Relaxed structures: BN on MgPSe3

In the stack, the two sheets are strained by up to about 3% to share a cell.

The stack (B19Mg6N19P6Se18), relaxed in r2SCAN+rVV10:
68
Lattice="10.9857 0 0 -5.4928 9.5139 0 0 0 21.0029" pbc="T T F"
Se -0.026 2.099 6.995
Se 3.688 2.099 6.995
Se 7.324 2.144 6.995
Se -1.805 5.27 6.995
Se 1.831 5.315 6.995
Se 5.467 5.271 6.995
Se -0.026 8.442 6.995
Se 3.688 8.442 6.995
Se -3.662 8.487 6.995
P 3.662 0 7.606
P -1.831 3.171 7.606
P 3.662 6.343 7.606
Mg 7.323 0 8.674
Mg 1.831 3.171 8.674
Mg -3.662 6.342 8.674
Mg 0 0 8.765
Mg 5.493 3.172 8.765
Mg 0 6.343 8.764
P 3.662 0 9.825
P -1.831 3.171 9.824
P 3.662 6.343 9.825
Se 5.493 1.028 10.441
Se 1.857 1.073 10.439
Se 9.129 1.073 10.44
Se 0 4.199 10.438
Se 3.637 4.244 10.441
Se 7.351 4.243 10.441
Se -1.858 7.413 10.438
Se 1.855 7.414 10.438
Se 5.493 7.369 10.439
N 1.755 0.002 14.005
B 0.31 0.17 14
N 8.404 0.503 14.006
B 6.96 0.671 14
N 4.067 1.004 14.001
B 2.622 1.171 14.001
N -0.268 1.505 14
B 9.272 1.672 13.999
N 6.381 2.006 14
B 4.935 2.173 14
N 2.044 2.507 14.001
B 0.599 2.674 14.003
N 8.695 3.008 13.997
B 7.248 3.175 14
N 4.357 3.507 14.004
B 2.912 3.675 14
N 0.021 4.009 14.014
B -1.423 4.176 14.002
N 6.669 4.51 14.007
B 5.225 4.676 14.002
N 2.333 5.011 14.001
B 0.888 5.177 14.002
N -2.002 5.512 13.998
B 7.537 5.678 13.999
N 4.646 6.012 14
B 3.2 6.179 14.002
N 0.31 6.513 13.998
B -1.135 6.681 14
N -4.027 7.014 14
B 5.514 7.18 13.999
N 2.624 7.514 14.009
B 1.178 7.681 14
N -1.713 8.016 14.011
B -3.159 8.182 14.004
N 4.935 8.516 14.003
B 3.49 8.682 14.004
N 0.6 9.015 14
B -0.846 9.183 14.002
